Relaxed crystal structures

AgZn2GaSe2S2 (Cm), relaxed in r2SCAN+rVV10:
{"group": "Cm", "cell": {"a": 14.463, "b": 3.908, "c": 6.941, "beta": 116.62}, "sites": [["Ag", "2a", 0, 0, 0], ["Zn", "2a", 0.2301, 0, 0.8946], ["Zn", "2a", 0.7428, 0, 0.4331], ["Ga", "2a", 0.4957, 0, 0.4774], ["Se", "2a", 0.306, 0, 0.3042], ["Se", "2a", 0.7997, 0, 0.8128], ["S", "2a", 0.0474, 0, 0.6935], ["S", "2a", 0.5657, 0, 0.2493]]}

AgHg2GaSe2S2 (Cm), relaxed in r2SCAN+rVV10:
{"group": "Cm", "cell": {"a": 15.054, "b": 4.047, "c": 7.174, "beta": 114.92}, "sites": [["Ag", "2a", 0, 0, 0], ["Hg", "2a", 0.1935, 0, 0.8039], ["Hg", "2a", 0.7425, 0, 0.4291], ["Ga", "2a", 0.4721, 0, 0.4354], ["Se", "2a", 0.2971, 0, 0.261], ["Se", "2a", 0.8036, 0, 0.8217], ["S", "2a", 0.0124, 0, 0.6463], ["S", "2a", 0.5519, 0, 0.2325]]}

AgHg2GaSe2S2 (Cm), relaxed in HSEsol:
{"group": "Cm", "cell": {"a": 15.016, "b": 4.047, "c": 7.15, "beta": 115.52}, "sites": [["Ag", "2a", 0, 0, 0], ["Hg", "2a", 0.2033, 0, 0.8196], ["Hg", "2a", 0.7429, 0, 0.4196], ["Ga", "2a", 0.4797, 0, 0.442], ["Se", "2a", 0.3031, 0, 0.2666], ["Se", "2a", 0.8057, 0, 0.8124], ["S", "2a", 0.0209, 0, 0.6514], ["S", "2a", 0.5546, 0, 0.2305]]}

CuCd2AlSe2S2 (Cm), relaxed in r2SCAN+rVV10:
{"group": "Cm", "cell": {"a": 15.009, "b": 3.93, "c": 7.594, "beta": 119.93}, "sites": [["Cu", "2a", 0, 0, 0], ["Cd", "2a", 0.2372, 0, 0.7627], ["Cd", "2a", 0.7573, 0, 0.3233], ["Al", "2a", 0.5004, 0, 0.3606], ["Se", "2a", 0.3147, 0, 0.1694], ["Se", "2a", 0.8336, 0, 0.7109], ["S", "2a", 0.0427, 0, 0.5535], ["S", "2a", 0.5614, 0, 0.1438]]}

CuCd2GaSe2S2 (Cm), relaxed in r2SCAN+rVV10:
{"group": "Cm", "cell": {"a": 15.022, "b": 3.936, "c": 7.596, "beta": 120}, "sites": [["Cu", "2a", 0, 0, 0], ["Cd", "2a", 0.2355, 0, 0.7646], ["Cd", "2a", 0.7561, 0, 0.3278], ["Ga", "2a", 0.4985, 0, 0.3638], ["Se", "2a", 0.3118, 0, 0.1717], ["Se", "2a", 0.8321, 0, 0.7147], ["S", "2a", 0.0413, 0, 0.5638], ["S", "2a", 0.56, 0, 0.1442]]}
